Relaxed structures from a DFT study of Mg on Ga's site next to interstitial H in GaP (F-43m)

They can include metastable forms and reference structures, such as a clean host or a free molecule. Learned potentials proposed many of the starting structures, and made any amorphous part.

A periodic cell (Ga127HMgP128, charge -2), relaxed in DD-r2SCAN (10.7% exact exchange):
257
Lattice="-10.888 10.888 10.888 10.888 -10.888 10.888 10.888 10.888 -10.888" pbc="T T T"
P 9.451 9.456 -6.911
P 12.245 6.817 -6.802
P 6.813 12.252 -6.801
Ga 8.15 8.164 -5.478
Ga 10.882 5.459 -5.438
Mg 10.757 10.804 -5.313
P 6.802 4.086 -4.082
P 12.251 4.086 -4.084
P 9.527 6.815 -4.083
P 15 6.772 -4.081
P 6.742 9.491 -4.13
H 9.517 9.682 -4.074
P 4.088 12.26 -4.075
P 6.755 15.01 -4.071
Ga 8.515 10.625 -3.072
Ga 5.445 2.727 -2.723
Ga 10.889 2.73 -2.722
Ga 13.622 5.434 -2.713
Ga 8.176 5.457 -2.733
Ga 5.43 8.173 -2.724
Ga 10.921 8.164 -2.707
Ga 2.734 10.889 -2.723
Ga 5.494 13.566 -2.676
Ga 2.728 16.326 -2.715
P 1.359 1.362 -1.355
P 12.247 1.363 -1.361
P 17.696 1.357 -1.358
P 4.083 4.086 -1.361
P 9.526 4.086 -1.359
P 14.982 4.071 -1.356
P 1.363 6.811 -1.364
P 6.809 6.814 -1.365
P 4.088 9.538 -1.35
P 1.366 12.25 -1.362
P 6.892 12.152 -1.448
P 4.092 14.962 -1.365
P 1.363 17.689 -1.36
P 12.265 6.767 -1.339
P 9.574 9.491 -1.299
Ga 8.12 13.566 -0.051
Ga -0.001 -0.001 0.015
Ga 5.446 0.006 -0.003
Ga 10.884 0.002 -0.002
Ga 2.724 2.727 0.006
Ga 8.167 2.727 -0.001
Ga 13.613 2.719 0.005
Ga 0.006 5.449 -0.003
Ga 10.897 5.432 0.012
Ga 5.451 5.454 -0.007
Ga 2.729 8.176 -0.003
Ga 8.167 8.173 0.013
Ga 13.613 8.154 0.001
Ga 0.004 10.891 -0.002
Ga 5.486 10.941 -0.042
Ga 2.73 13.614 0.003
Ga 5.439 16.326 0.005
P 1.363 -1.361 1.367
P 6.802 -1.358 1.363
P 12.243 -1.359 1.358
P -1.361 1.364 1.368
P 4.091 1.359 1.353
P 9.525 1.362 1.363
P 14.971 1.361 1.363
P 1.357 4.091 1.356
P 6.805 4.086 1.36
P 12.25 4.07 1.374
P 4.084 6.809 1.36
P 9.527 6.795 1.367
P 1.361 9.53 1.362
P 6.794 9.538 1.356
P -1.36 12.25 1.36
P 4.088 12.245 1.356
P 1.363 14.971 1.36
P 6.808 14.962 1.352
P 4.08 17.693 1.363
Ga 5.435 -2.716 2.728
Ga 10.885 -2.712 2.732
Ga 2.707 0.033 2.737
Ga 8.16 0.003 2.725
Ga 13.608 -0.003 2.718
Ga 19.035 -0.024 2.698
Ga 0.03 2.706 2.743
Ga 5.437 2.727 2.72
Ga 10.89 2.714 2.732
Ga 16.341 2.715 2.733
Ga 2.725 5.442 2.719
Ga 8.169 5.442 2.725
Ga 13.612 5.44 2.727
Ga -2.714 5.451 2.718
Ga 0.004 8.167 2.722
Ga 5.447 8.176 2.715
Ga 10.889 8.166 2.717
Ga -2.715 10.89 2.729
Ga 2.727 10.895 2.717
Ga 8.167 10.889 2.709
Ga 0 13.615 2.722
Ga 5.44 13.614 2.713
Ga 2.711 16.343 2.732
Ga -0.029 19.041 2.698
P 12.248 -4.082 4.084
P 4.077 -1.361 4.081
P 9.523 -1.355 4.09
P 14.965 -1.363 4.071
P 1.358 1.352 4.086
P 6.799 1.362 4.084
P 12.253 1.357 4.09
P -1.361 4.098 4.066
P 4.088 4.091 4.087
P 9.527 4.079 4.089
P 14.971 4.085 4.087
P -4.084 6.806 4.086
P 1.362 6.806 4.082
P 6.808 6.811 4.08
P 12.248 6.806 4.084
P -1.358 9.527 4.087
P 4.082 9.53 4.082
P 9.526 9.528 4.079
P 6.805 12.25 4.078
P -4.083 12.251 4.085
P 1.362 12.25 4.082
P -1.361 14.974 4.081
P 4.084 14.971 4.081
Ga 10.885 -5.444 5.443
Ga 8.16 -2.724 5.444
Ga 13.615 -2.722 5.443
Ga 5.429 -0.001 5.445
Ga 10.89 -0.001 5.448
Ga 16.318 0.008 5.437
Ga 2.701 2.706 5.413
Ga 8.161 2.719 5.445
Ga -0.001 5.438 5.444
Ga 5.446 5.449 5.437
Ga 10.889 5.444 5.446
Ga -2.722 8.163 5.447
Ga 2.721 8.167 5.44
Ga 8.168 8.169 5.441
Ga -5.443 10.89 5.448
Ga 0.001 10.892 5.443
Ga 5.446 10.891 5.44
Ga 10.884 10.887 5.442
Ga -2.722 13.618 5.443
Ga 2.722 13.615 5.444
Ga 8.171 13.602 5.441
Ga 2.745 -2.735 5.473
Ga 13.617 2.721 5.454
Ga -2.76 2.796 5.453
P 9.526 -4.082 6.805
P 14.965 -4.093 6.805
P 6.799 -1.364 6.804
P 12.252 -1.36 6.806
P 4.075 1.364 6.805
P 9.525 1.357 6.803
P -1.394 1.6 6.838
P 1.378 4.098 6.805
P 6.803 4.084 6.804
P 12.249 4.084 6.806
P -1.363 6.804 6.807
P 4.089 6.814 6.802
P 9.526 6.806 6.806
P -4.082 9.528 6.807
P 1.356 9.527 6.802
P 6.808 9.531 6.804
P -6.808 12.25 6.807
P 4.083 12.25 6.803
P -1.36 12.253 6.803
P 1.466 -1.432 6.881
Ga 10.887 -8.169 8.171
Ga 8.169 -5.447 8.168
Ga 13.607 -5.446 8.163
Ga 5.441 -2.727 8.171
Ga 10.891 -2.719 8.164
Ga 2.745 -0.024 8.184
Ga 8.161 -0.003 8.162
Ga 5.435 2.718 8.158
Ga 10.891 2.714 8.161
Ga -0.009 2.796 8.204
Ga -2.728 5.441 8.171
Ga 8.163 5.441 8.163
Ga 2.726 5.451 8.157
Ga -5.447 8.17 8.171
Ga -0.003 8.163 8.165
Ga 5.445 8.17 8.162
Ga 10.888 8.164 8.172
Ga -8.169 10.891 8.172
Ga -2.719 10.891 8.163
Ga 2.714 10.89 8.158
Ga 8.169 10.885 8.171
Ga 5.452 13.602 8.168
P 9.528 -6.804 9.529
P 6.809 -4.085 9.531
P 9.528 -1.357 9.524
P 1.357 1.364 9.519
P 6.801 1.357 9.523
P 4.079 4.082 9.523
P 9.525 4.07 9.514
P -4.089 6.81 9.533
P 1.358 6.806 9.528
P 6.801 6.803 9.522
P -6.807 9.53 9.53
P -1.363 9.528 9.526
P 4.07 9.527 9.514
P 9.527 9.524 9.532
P -4.079 12.251 9.523
P 4.11 -1.364 9.56
P -1.373 4.122 9.577
Ga 8.174 -8.17 10.897
Ga 5.448 -5.449 10.894
Ga 8.169 -2.718 10.887
Ga 0.006 0.008 10.902
Ga 5.457 -0.005 10.905
Ga 2.71 2.715 10.879
Ga 8.163 2.714 10.88
Ga 5.438 5.439 10.883
Ga 10.885 5.427 10.873
Ga -0.011 5.465 10.911
Ga -8.172 8.172 10.896
Ga -2.728 8.17 10.891
Ga 2.716 8.165 10.884
Ga 8.16 8.161 10.891
Ga 5.427 10.884 10.874
P 9.53 -4.074 12.242
P -1.37 1.372 12.244
P 4.081 1.361 12.248
P 1.357 4.085 12.249
P 6.8 4.071 12.238
P 4.074 6.801 12.243
P 9.524 6.772 12.22
P 6.772 9.524 12.222
P 6.808 -6.806 12.253
P 4.089 -4.087 12.257
P 1.372 -1.363 12.255
P 6.817 -1.361 12.262
P -1.366 6.824 12.267
Ga 5.448 -2.723 13.616
Ga 2.726 -0.004 13.612
Ga -0.01 2.721 13.602
Ga 5.438 2.719 13.607
Ga -2.73 5.438 13.603
Ga 2.717 5.44 13.607
Ga 8.157 5.434 13.598
Ga 5.443 8.154 13.607
P 4.086 -1.359 14.976
P 1.354 1.357 14.967
P -1.362 4.084 14.971
P 4.069 4.07 14.97
P -4.084 6.801 14.969
P 6.783 6.767 14.955
Ga 5.421 -5.423 16.343
Ga 2.711 -2.712 16.335
Ga 2.711 2.714 16.33
Ga -5.429 5.427 16.335
Ga 5.432 5.432 16.323
P 4.065 -4.064 17.698
P 1.354 -1.355 17.697
P -1.36 1.357 17.695
P -4.07 4.07 17.695
P 1.355 4.079 17.693

A periodic cell (Ga127HMgP128), relaxed in r2SCAN:
257
Lattice="-10.9039 10.9039 10.9039 10.9039 -10.9039 10.9039 10.9039 10.9039 -10.9039" pbc="T T T"
Ga 10.916 8.155 -8.138
Ga 8.154 10.917 -8.138
P 6.816 6.816 -6.814
P 12.27 6.787 -6.785
P 9.539 9.54 -6.809
P 6.786 12.27 -6.785
Ga 5.453 5.453 -5.452
Ga 10.905 5.436 -5.433
Ga 8.178 8.179 -5.448
Ga 13.633 8.172 -5.443
Ga 5.435 10.906 -5.433
Ga 8.171 13.634 -5.443
P 6.821 4.093 -4.093
P 12.267 4.078 -4.077
P 4.092 6.822 -4.093
P 9.542 6.814 -4.087
P 6.813 9.542 -4.087
P 4.077 12.268 -4.077
Ga 10.902 2.72 -2.719
Ga 16.351 2.731 -2.727
Ga 8.18 5.454 -2.725
Ga 13.628 5.451 -2.723
Ga 5.453 8.181 -2.725
Ga 10.904 8.179 -2.727
Ga 2.719 10.903 -2.719
Ga 8.178 10.905 -2.727
Ga 5.45 13.629 -2.723
Ga 2.73 16.351 -2.727
P 6.813 1.364 -1.363
P 12.267 1.36 -1.36
P 17.713 1.373 -1.356
P 4.127 4.128 -1.373
P 9.54 4.088 -1.362
P 14.99 4.091 -1.36
P 1.363 6.814 -1.363
P 6.828 6.829 -1.364
P 12.265 6.816 -1.363
P 4.087 9.541 -1.361
P 9.544 9.545 -1.364
P 1.359 12.268 -1.36
P 6.816 12.266 -1.363
P 4.091 14.991 -1.36
P 1.372 17.714 -1.356
Ga 5.45 0.002 0.003
Ga 10.903 0 0.001
Ga 16.351 -0.001 -0.001
Ga 8.176 2.726 -0.001
Ga 13.63 2.726 0.001
Ga 2.764 2.765 -0.039
Ga 0.002 5.45 0.003
Ga 5.473 5.473 0
Ga 10.904 5.452 -0.001
Ga 2.725 8.177 -0.001
Ga 8.185 8.186 0
Ga 0 10.903 0.001
Ga 5.451 10.904 -0.001
Ga 2.725 13.631 0.001
Mg 0.359 0.36 0.363
P 6.814 -1.363 1.364
P 12.267 -1.36 1.36
P 17.713 -1.355 1.374
P 4.077 1.36 1.36
P 9.538 1.36 1.36
P 14.993 1.364 1.364
P 1.359 4.077 1.36
P 6.813 4.087 1.362
P 12.267 4.088 1.362
P -1.364 6.814 1.364
P 4.087 6.813 1.362
P 9.54 6.815 1.363
P 1.36 9.539 1.36
P 6.814 9.541 1.363
P -1.361 12.268 1.36
P 4.087 12.267 1.362
P 1.364 14.994 1.364
P -1.356 17.714 1.374
P 20.329 1.458 1.459
P 1.458 20.329 1.459
Ga 10.902 -2.719 2.72
Ga 16.351 -2.727 2.732
Ga 8.176 -0.001 2.726
Ga 13.63 0 2.726
Ga 5.445 2.72 2.721
Ga 10.905 2.718 2.718
Ga 16.353 2.73 2.73
Ga 2.72 5.445 2.721
Ga 8.177 5.448 2.721
Ga 13.629 5.453 2.724
Ga -0.001 8.177 2.726
Ga 5.447 8.177 2.721
Ga 10.904 8.176 2.724
Ga -2.72 10.903 2.72
Ga 2.717 10.905 2.718
Ga 8.176 10.904 2.724
Ga 0 13.631 2.726
Ga 5.452 13.629 2.724
Ga -2.727 16.351 2.732
Ga 2.729 16.353 2.73
Ga 2.765 -0.04 2.766
Ga -0.041 2.765 2.766
P 6.821 -4.093 4.093
P 12.267 -4.077 4.078
P 4.127 -1.374 4.128
P 9.54 -1.362 4.089
P 14.99 -1.36 4.092
P 1.359 1.36 4.078
P 6.813 1.362 4.088
P 12.267 1.362 4.088
P -1.374 4.128 4.128
P 4.085 4.085 4.086
P 9.539 4.076 4.076
P 14.988 4.091 4.092
P -4.094 6.822 4.093
P 1.361 6.814 4.088
P 6.809 6.81 4.082
P 12.267 6.814 4.087
P -1.362 9.541 4.088
P 4.076 9.539 4.076
P 9.54 9.54 4.086
P -4.078 12.268 4.078
P 1.361 12.267 4.088
P 6.814 12.267 4.087
P -1.361 14.991 4.092
P 4.091 14.989 4.092
Ga 10.905 -5.434 5.436
Ga 2.72 2.721 5.446
Ga 8.177 2.721 5.448
Ga 5.447 5.447 5.448
Ga 10.907 5.428 5.428
Ga 2.721 8.178 5.448
Ga 8.173 8.174 5.436
Ga -5.435 10.906 5.436
Ga 5.428 10.908 5.428
Ga 10.902 10.903 5.448
Ga 5.453 -5.453 5.453
Ga 8.181 -2.725 5.454
Ga 13.628 -2.723 5.451
Ga 0.002 0.002 5.451
Ga 5.473 0 5.474
Ga 10.904 -0.001 5.452
Ga 13.629 2.724 5.453
Ga -5.453 5.453 5.453
Ga 0 5.474 5.474
Ga -2.726 8.181 5.454
Ga -0.001 10.904 5.452
Ga -2.724 13.629 5.451
Ga 2.724 13.629 5.453
P 6.816 -6.815 6.816
P 12.269 -6.786 6.787
P 4.092 -4.093 6.822
P 9.542 -4.087 6.814
P 1.363 -1.363 6.815
P 6.828 -1.364 6.829
P 12.265 -1.363 6.816
P -1.364 1.364 6.815
P 4.087 1.362 6.814
P 9.54 1.362 6.815
P -4.094 4.093 6.822
P 1.362 4.088 6.814
P 6.809 4.082 6.81
P 12.266 4.087 6.814
P -6.815 6.816 6.816
P -1.365 6.829 6.829
P 4.082 6.81 6.81
P 9.532 6.78 6.78
P -4.088 9.542 6.814
P 1.362 9.541 6.815
P 6.779 9.533 6.78
P -6.787 12.27 6.787
P -1.364 12.266 6.816
P 4.086 12.267 6.814
Ga 10.944 8.105 8.105
Ga 8.105 10.944 8.105
Ga 10.916 -8.14 8.156
Ga 8.178 -5.449 8.179
Ga 13.633 -5.444 8.172
Ga 5.453 -2.725 8.182
Ga 10.904 -2.727 8.179
Ga 2.726 -0.001 8.177
Ga 8.186 0 8.186
Ga -0.001 2.726 8.177
Ga 5.447 2.721 8.178
Ga 10.904 2.724 8.176
Ga 2.721 5.448 8.178
Ga 8.173 5.436 8.174
Ga -2.726 5.454 8.182
Ga -5.449 8.179 8.179
Ga -0.001 8.186 8.186
Ga 5.436 8.174 8.174
Ga -8.14 10.916 8.156
Ga -2.728 10.905 8.179
Ga 2.723 10.904 8.176
Ga -5.445 13.634 8.172
P 9.337 9.337 9.335
P 9.539 -6.81 9.54
P 6.813 -4.087 9.543
P 4.088 -1.362 9.541
P 9.544 -1.365 9.545
P 1.36 1.361 9.539
P 6.814 1.362 9.541
P -1.362 4.088 9.541
P 4.076 4.077 9.54
P 9.54 4.086 9.541
P -4.088 6.814 9.543
P 1.362 6.815 9.541
P 6.781 6.782 9.534
P -6.81 9.54 9.54
P -1.365 9.545 9.545
P 4.085 9.54 9.541
H 10.15 10.15 10.13
Ga 8.154 -8.139 10.917
Ga 5.435 -5.434 10.906
Ga 2.719 -2.719 10.903
Ga 8.178 -2.727 10.905
Ga 0 0.001 10.903
Ga 5.451 -0.001 10.905
Ga -2.72 2.72 10.903
Ga 2.718 2.719 10.905
Ga 8.176 2.724 10.905
Ga -5.435 5.436 10.906
Ga 5.429 5.43 10.908
Ga 10.902 5.448 10.903
Ga -0.001 5.452 10.905
Ga 8.108 8.108 10.946
Ga -8.14 8.155 10.916
Ga -2.728 8.179 10.905
Ga 2.723 8.176 10.905
P 6.786 -6.786 12.27
P 4.077 -4.077 12.268
P 1.36 -1.36 12.268
P 6.816 -1.363 12.266
P -1.36 1.36 12.268
P 4.088 1.362 12.267
P -4.078 4.078 12.268
P 1.361 4.088 12.267
P 6.814 4.087 12.267
P -6.787 6.787 12.27
P -1.364 6.816 12.266
P 4.087 6.814 12.267
Ga 8.171 -5.444 13.634
Ga 5.45 -2.723 13.629
Ga 2.725 0 13.631
Ga 0 2.726 13.631
Ga 5.452 2.724 13.629
Ga -2.724 5.451 13.629
Ga 2.724 5.453 13.629
Ga -5.445 8.172 13.634
P 4.091 -1.36 14.991
P 1.364 1.364 14.994
P -1.361 4.092 14.991
P 4.091 4.091 14.989
Ga 2.731 -2.727 16.351
Ga -2.727 2.731 16.351
Ga 2.729 2.73 16.354
P 1.372 -1.356 17.714
P -1.357 1.373 17.714
P 1.456 1.457 20.331

A periodic cell (Ga127HMgP128, charge -2), relaxed in r2SCAN:
257
Lattice="-10.9039 10.9039 10.9039 10.9039 -10.9039 10.9039 10.9039 10.9039 -10.9039" pbc="T T T"
P 9.465 9.471 -6.92
P 12.263 6.827 -6.812
P 6.824 12.27 -6.81
Ga 8.162 8.176 -5.487
Ga 10.898 5.467 -5.446
Mg 10.772 10.82 -5.32
P 6.813 4.092 -4.088
P 12.269 4.092 -4.09
P 9.541 6.826 -4.089
P 15.022 6.782 -4.086
P 6.752 9.505 -4.136
H 9.53 9.701 -4.078
P 4.094 12.278 -4.08
P 6.765 15.032 -4.077
Ga 8.525 10.644 -3.073
Ga 5.453 2.731 -2.727
Ga 10.904 2.734 -2.726
Ga 13.642 5.442 -2.717
Ga 8.188 5.465 -2.737
Ga 5.438 8.185 -2.728
Ga 10.938 8.176 -2.71
Ga 2.738 10.904 -2.727
Ga 5.502 13.586 -2.68
Ga 2.732 16.35 -2.719
P 6.904 12.168 -1.452
P 1.361 1.364 -1.357
P 12.265 1.365 -1.363
P 17.722 1.359 -1.36
P 4.089 4.092 -1.363
P 9.54 4.092 -1.361
P 15.004 4.076 -1.358
P 1.365 6.821 -1.366
P 6.819 6.825 -1.367
P 4.094 9.552 -1.352
P 1.368 12.268 -1.364
P 4.098 14.983 -1.367
P 1.365 17.715 -1.362
P 12.283 6.777 -1.341
P 9.587 9.505 -1.301
Ga 8.132 13.585 -0.051
Ga -0.001 -0.001 0.015
Ga 5.455 0.007 -0.003
Ga 10.9 0.002 -0.002
Ga 2.728 2.731 0.006
Ga 8.179 2.731 -0.001
Ga 13.633 2.723 0.005
Ga 10.913 5.44 0.012
Ga 0.006 5.457 -0.003
Ga 5.459 5.463 -0.007
Ga 2.733 8.188 -0.003
Ga 8.18 8.185 0.014
Ga 13.633 8.165 0.001
Ga 0.004 10.907 -0.002
Ga 5.494 10.958 -0.042
Ga 2.734 13.634 0.003
Ga 5.447 16.35 0.005
P 1.365 -1.363 1.369
P 6.812 -1.36 1.365
P 12.261 -1.361 1.36
P -1.363 1.366 1.371
P 4.097 1.361 1.355
P 9.539 1.364 1.365
P 14.994 1.363 1.365
P 1.359 4.097 1.358
P 6.815 4.092 1.362
P 12.268 4.076 1.377
P 4.09 6.819 1.361
P 9.541 6.805 1.369
P 1.363 9.544 1.364
P 6.804 9.552 1.358
P -1.362 12.268 1.362
P 4.094 12.263 1.358
P 1.364 14.993 1.362
P 6.818 14.983 1.354
P 4.086 17.719 1.365
Ga 5.443 -2.72 2.732
Ga 10.901 -2.716 2.736
Ga 2.711 0.034 2.74
Ga 8.172 0.003 2.729
Ga 13.628 -0.004 2.722
Ga 19.063 -0.025 2.702
Ga 0.031 2.71 2.747
Ga 5.446 2.731 2.724
Ga 10.906 2.717 2.736
Ga 16.365 2.719 2.738
Ga 2.729 5.45 2.722
Ga 8.181 5.45 2.729
Ga 13.632 5.447 2.731
Ga -2.717 5.459 2.722
Ga 0.004 8.18 2.726
Ga 5.455 8.188 2.719
Ga 10.905 8.178 2.721
Ga -2.719 10.906 2.733
Ga 2.731 10.911 2.721
Ga 8.179 10.904 2.713
Ga 0 13.635 2.726
Ga 5.448 13.634 2.718
Ga 2.715 16.367 2.736
Ga -0.03 19.068 2.702
P 12.266 -4.088 4.09
P 4.082 -1.363 4.087
P 9.537 -1.357 4.096
P 14.987 -1.365 4.077
P 1.359 1.353 4.093
P 6.808 1.364 4.09
P 12.271 1.359 4.096
P -1.363 4.104 4.072
P 4.094 4.097 4.093
P 9.541 4.085 4.095
P 14.993 4.09 4.093
P -4.09 6.815 4.092
P 1.364 6.816 4.088
P 6.818 6.821 4.086
P 12.266 6.816 4.09
P -1.36 9.541 4.093
P 4.088 9.544 4.088
P 9.54 9.542 4.085
P -4.089 12.269 4.091
P 1.364 12.269 4.088
P 6.815 12.268 4.084
P -1.363 14.996 4.087
P 4.09 14.993 4.087
Ga 16.341 0.008 5.445
Ga 2.705 2.71 5.421
Ga 5.454 5.457 5.445
Ga 2.725 8.18 5.448
Ga 8.18 8.18 5.449
Ga 5.454 10.907 5.448
Ga 10.9 10.903 5.45
Ga 8.183 13.622 5.449
Ga 10.901 -5.452 5.451
Ga 2.75 -2.739 5.481
Ga 8.171 -2.728 5.452
Ga 13.634 -2.726 5.451
Ga 5.436 -0.001 5.453
Ga 10.906 -0.001 5.456
Ga 8.173 2.723 5.453
Ga 13.637 2.725 5.462
Ga -2.764 2.802 5.461
Ga -0.001 5.446 5.452
Ga 10.904 5.452 5.454
Ga -2.726 8.175 5.455
Ga -5.451 10.906 5.456
Ga 0.001 10.908 5.451
Ga -2.726 13.638 5.451
Ga 2.726 13.635 5.452
Ga 5.467 16.339 5.455
P 9.54 -4.088 6.815
P 14.986 -4.099 6.814
P 6.809 -1.366 6.814
P 12.27 -1.362 6.815
P 4.081 1.366 6.815
P 9.539 1.359 6.813
P -1.395 1.603 6.847
P 1.38 4.104 6.815
P 6.812 4.09 6.813
P 12.267 4.09 6.816
P -1.365 6.814 6.817
P 4.095 6.824 6.811
P 9.54 6.816 6.816
P -4.088 9.542 6.817
P 1.358 9.541 6.812
P 6.818 9.545 6.814
P -6.818 12.268 6.817
P -1.362 12.271 6.813
P 4.089 12.268 6.813
P 1.468 -1.433 6.89
Ga 10.903 -8.181 8.182
Ga 8.181 -5.455 8.18
Ga 13.627 -5.454 8.174
Ga 5.449 -2.732 8.183
Ga 10.907 -2.724 8.176
Ga 2.749 -0.025 8.196
Ga 8.173 -0.003 8.174
Ga 5.442 2.721 8.169
Ga 10.906 2.718 8.173
Ga -0.009 2.802 8.216
Ga -2.732 5.449 8.183
Ga 8.175 5.449 8.175
Ga 2.73 5.459 8.169
Ga -5.455 8.182 8.183
Ga -0.003 8.175 8.177
Ga 5.453 8.182 8.174
Ga 10.904 8.176 8.184
Ga -8.181 10.907 8.184
Ga -2.723 10.907 8.175
Ga 2.718 10.906 8.17
Ga 8.181 10.9 8.183
Ga 5.46 13.622 8.181
P 9.542 -6.814 9.543
P 6.819 -4.091 9.545
P 9.542 -1.359 9.538
P 1.358 1.366 9.532
P 6.811 1.359 9.537
P 4.085 4.088 9.537
P 9.539 4.076 9.527
P -4.095 6.82 9.546
P 1.36 6.815 9.542
P 6.811 6.813 9.536
P -6.817 9.544 9.544
P -1.365 9.542 9.54
P 4.075 9.541 9.528
P 9.541 9.538 9.546
P -4.085 12.269 9.537
P 4.116 -1.366 9.574
P -1.375 4.128 9.591
Ga 8.186 -8.183 10.913
Ga 5.457 -5.457 10.91
Ga 8.181 -2.722 10.902
Ga 0.006 0.008 10.918
Ga 5.465 -0.005 10.921
Ga 2.714 2.719 10.894
Ga 8.175 2.718 10.896
Ga 5.446 5.447 10.899
Ga 10.901 5.435 10.889
Ga -0.012 5.474 10.927
Ga -8.184 8.184 10.912
Ga -2.732 8.182 10.907
Ga 2.72 8.177 10.899
Ga 8.172 8.172 10.907
Ga 5.435 10.899 10.89
P 9.538 6.782 12.238
P 6.782 9.538 12.24
P 6.818 -6.816 12.271
P 4.095 -4.093 12.275
P 9.544 -4.08 12.26
P 1.375 -1.365 12.273
P 6.828 -1.363 12.28
P -1.372 1.374 12.261
P 4.087 1.363 12.266
P 1.359 4.09 12.266
P 6.81 4.076 12.256
P -1.368 6.834 12.285
P 4.08 6.811 12.261
Ga 5.456 -2.727 13.636
Ga 2.73 -0.004 13.632
Ga -0.01 2.725 13.622
Ga 5.446 2.723 13.627
Ga -2.734 5.446 13.623
Ga 2.721 5.447 13.627
Ga 8.168 5.442 13.618
Ga 5.45 8.165 13.626
P 4.092 -1.361 14.998
P 1.356 1.359 14.988
P -1.364 4.09 14.992
P 4.075 4.076 14.992
P -4.09 6.811 14.99
P 6.793 6.776 14.977
Ga 5.439 5.44 16.346
Ga 5.429 -5.43 16.367
Ga 2.715 -2.716 16.359
Ga 2.715 2.717 16.354
P 4.07 -4.07 17.724
P 1.356 -1.357 17.723
P -1.361 1.359 17.721
P -4.076 4.076 17.72
P 1.357 4.085 17.719
